Relaxed structures: Im-3m Li(100) on Pbcn W2C(111)

4 cells of Li(100) on 1 of W2C(111), with [010] along [10-1]; the film is strained by +3.3% and −1.7% in the plane and −0.7% along its normal. The learned potential PET-MAD placed the film on the substrate, for up to three pairs of terminations. DFT then relaxed up to 6 Å on each side of the interface, with the rest of the substrate held and the rest of the film rigid, and the same atoms of each slab alone.

The interface (C16Li28W32), relaxed in r2SCAN+rVV10:
76
Lattice="7.0081 0 0 -3.1585 6.9942 0 0 0 35.84" pbc="T T F"
C 1.949 1.044 6.856
W 1.748 3.14 6.927
C 0.426 4.691 7.003
W 4.013 1.179 7.128
W -0.048 0.94 7.511
C 5.487 2.454 7.677
C 3.947 5.856 7.662
W -0.972 6.046 7.657
W 1.878 5.849 8.018
W 4.026 3.86 8.25
W -0.132 3.543 8.763
W 2.16 1.665 9.073
W 5.043 1.383 9.63
W 4.084 6.45 9.857
C 3.601 2.844 10.064
C 2.002 6.293 10.061
W -0.094 6.162 10.265
W 2.175 4.263 10.629
C 0.086 4.136 10.822
C 1.661 0.636 10.858
W 5.009 4.026 11.063
W 0.198 2.099 11.311
W 3.115 1.776 11.849
W 2.117 6.916 12.086
W -1.975 6.615 12.625
W 0.219 4.675 12.854
C -0.275 1.06 13.087
C -1.863 4.544 13.087
W 3.055 4.409 13.275
W 5.329 2.528 13.663
C 1.636 5.892 13.848
C 3.239 2.401 13.898
W 1.144 2.24 14.111
W 3.324 0.327 14.345
W 3.116 6.991 14.862
W -1.745 5.175 15.098
W 1.173 4.854 15.606
W 3.422 2.916 15.949
C -0.302 6.311 16.141
C 1.308 2.805 16.181
W -0.804 2.647 16.291
W 1.389 0.787 16.613
W 4.359 0.565 16.921
C 6.39 0.632 17.007
C 4.814 4.124 16.952
W 3.307 5.489 17.349
W -0.666 5.169 17.784
W 1.419 3.707 18.059
Li 4.472 3.102 18.643
Li -0.37 1.517 18.805
Li 2.733 1.298 19.103
Li 1.374 6.239 19.471
Li -2.163 6.572 19.654
Li 3.107 4.585 20.278
Li -0.567 4.319 20.571
Li 5.261 1.467 21.036
Li 1.254 2.389 21.23
Li 0.154 6.64 22.151
Li 3.886 6.529 22.36
Li 3.769 3.156 22.51
Li 1.866 1.326 23.984
Li 5.37 1.326 23.984
Li -1.465 4.823 23.984
Li 2.039 4.823 23.984
Li 0.202 3.079 25.656
Li 3.706 3.079 25.656
Li 0.375 6.576 25.656
Li 3.879 6.576 25.656
Li 1.87 1.337 27.312
Li 5.374 1.337 27.312
Li -1.461 4.834 27.312
Li 2.043 4.834 27.312
Li 0.206 3.088 29.145
Li 3.71 3.088 29.145
Li 0.378 6.585 29.145
Li 3.882 6.585 29.145

The strained slab of Im-3m Li(100) alone (Li28), relaxed in r2SCAN+rVV10:
28
Lattice="7.0081 0 0 -3.1585 6.9942 0 0 0 24" pbc="T T F"
Li 0.237 3.048 6.838
Li 3.742 3.048 6.838
Li 0.41 6.545 6.838
Li 3.914 6.545 6.838
Li 1.902 1.297 8.672
Li 5.406 1.297 8.672
Li -1.429 4.794 8.672
Li 2.075 4.794 8.672
Li 0.234 3.039 10.328
Li 3.738 3.039 10.328
Li 0.407 6.537 10.328
Li 3.911 6.537 10.328
Li 1.899 1.287 12.001
Li 5.403 1.287 12.001
Li -1.432 4.784 12.001
Li 2.072 4.784 12.001
Li 0.234 3.04 13.673
Li 3.738 3.04 13.673
Li 0.407 6.537 13.673
Li 3.911 6.537 13.673
Li 1.903 1.298 15.329
Li 5.407 1.298 15.329
Li -1.429 4.795 15.329
Li 2.076 4.795 15.329
Li 0.238 3.049 17.162
Li 3.742 3.049 17.162
Li 0.411 6.546 17.162
Li 3.915 6.546 17.162

The interface (C16Li28W32), relaxed in r2SCAN+rVV10:
76
Lattice="7.0081 0 0 -3.1585 6.9942 0 0 0 35.84" pbc="T T F"
W -0.106 3.112 6.69
W 2.059 1.799 6.975
W 5.034 1.453 7.481
C 3.585 2.937 7.62
C 1.994 6.335 7.558
W 4.034 6.47 7.771
W -0.013 6.253 8.108
W 2.186 4.358 8.288
C 0.041 4.203 8.435
C 1.667 0.682 8.598
W 4.931 4.109 8.701
W 0.198 2.153 9.071
W 3.128 1.814 9.592
W 2.136 6.945 9.789
W -1.958 6.62 10.354
W 0.244 4.713 10.531
C -0.266 1.069 10.832
C -1.845 4.555 10.774
W 3.068 4.44 10.986
W 5.335 2.544 11.346
C 3.246 2.414 11.593
C 1.651 5.894 11.565
W 1.158 2.277 11.808
W 3.351 0.344 12.052
W 6.273 0.038 12.584
W -1.721 5.165 12.829
W 1.182 4.867 13.333
W 3.405 2.941 13.609
C 1.316 2.815 13.838
C -0.274 6.318 13.811
W -0.768 2.686 14.008
W 1.479 0.792 14.413
C 6.401 0.653 14.606
C 4.825 4.127 14.623
W 4.319 0.528 14.803
W 3.34 5.545 15.04
W -0.721 5.307 15.606
W 1.489 3.464 15.85
W 4.399 3.155 16.448
W -0.474 1.16 16.621
C 4.453 1.1 16.897
C 2.909 4.556 16.94
W 2.365 0.938 17.017
W 1.434 6.045 17.259
W 4.365 5.824 17.63
C 0.953 2.367 17.66
C -0.58 5.939 17.759
W -0.469 3.812 17.883
Li 2.296 3.543 18.646
Li 4.723 1.545 18.913
Li 0.662 1.22 19.281
Li -0.346 6.189 19.806
Li 4.607 4.18 19.946
Li 2.718 6.164 20.044
Li -0.258 3.018 20.904
Li 2.825 2.262 21.174
Li 1.016 0.373 22.219
Li 4.914 0.89 22.288
Li 1.485 4.681 22.275
Li 4.756 4.374 22.625
Li -0.462 2.607 24.136
Li 3.042 2.607 24.136
Li -0.289 6.104 24.136
Li 3.215 6.104 24.136
Li 1.205 0.863 25.809
Li 4.709 0.863 25.809
Li 1.377 4.36 25.809
Li 4.881 4.36 25.809
Li -0.458 2.619 27.464
Li 3.046 2.619 27.464
Li -0.286 6.116 27.464
Li 3.219 6.116 27.464
Li 1.208 0.872 29.298
Li 4.712 0.872 29.298
Li 1.381 4.369 29.298
Li 4.885 4.369 29.298

The interface (C16Li28W32), relaxed in r2SCAN+rVV10:
76
Lattice="7.0081 0 0 -3.1585 6.9942 0 0 0 35.84" pbc="T T F"
W 2.164 1.686 6.812
W 4.957 1.338 7.322
C 2.015 6.231 7.342
C 3.628 2.968 7.359
W 4.041 6.448 7.543
W -0.004 6.199 7.918
C 0.04 4.157 8.146
W 2.134 4.277 8.113
C 1.646 0.659 8.417
W 4.998 4.066 8.486
W 0.145 2.177 8.705
W 3.134 1.812 9.367
W 2.156 6.933 9.562
W -1.972 6.616 10.14
W 0.239 4.709 10.349
C -1.85 4.551 10.545
C -0.252 1.104 10.551
W 3.066 4.438 10.756
W 5.336 2.534 11.117
C 1.658 5.897 11.349
C 3.243 2.419 11.37
W 1.146 2.286 11.561
W 3.36 0.355 11.821
W 6.273 0.038 12.352
W -1.733 5.177 12.589
W 1.196 4.881 13.112
W 3.402 2.949 13.37
C 1.306 2.811 13.581
C -0.269 6.319 13.582
W -0.79 2.689 13.778
W 1.474 0.795 14.162
C 6.401 0.667 14.372
C 4.813 4.138 14.394
W 4.311 0.536 14.587
W 3.348 5.581 14.828
W -0.727 5.301 15.374
W 1.402 3.474 15.578
W 4.374 3.119 16.212
W -0.456 1.184 16.401
C 2.878 4.576 16.631
C 4.485 1.083 16.677
W 2.407 0.965 16.799
W 1.395 6.047 17.099
C 0.923 2.385 17.43
W 4.344 5.86 17.424
C -0.617 5.986 17.603
W -0.525 3.851 17.681
W 2.378 3.497 18.248
Li 4.657 1.576 18.712
Li 0.474 1.383 19.064
Li -0.704 6.974 19.504
Li 4.703 4.271 19.789
Li 0.772 5.13 19.762
Li 3.009 6.2 19.889
Li -0.131 2.951 20.883
Li 2.87 2.659 20.956
Li 4.902 0.932 22.015
Li 1.235 0.638 22.131
Li 1.697 4.765 22.345
Li -1.951 4.64 22.445
Li -0.268 2.802 24.009
Li 3.236 2.802 24.009
Li -0.095 6.299 24.009
Li 3.409 6.299 24.009
Li 1.399 1.058 25.681
Li 4.903 1.058 25.681
Li -1.933 4.555 25.681
Li 1.571 4.555 25.681
Li -0.264 2.813 27.337
Li 3.24 2.813 27.337
Li -0.092 6.31 27.337
Li 3.413 6.31 27.337
Li 1.402 1.067 29.17
Li 4.906 1.067 29.17
Li -1.929 4.564 29.17
Li 1.575 4.564 29.17
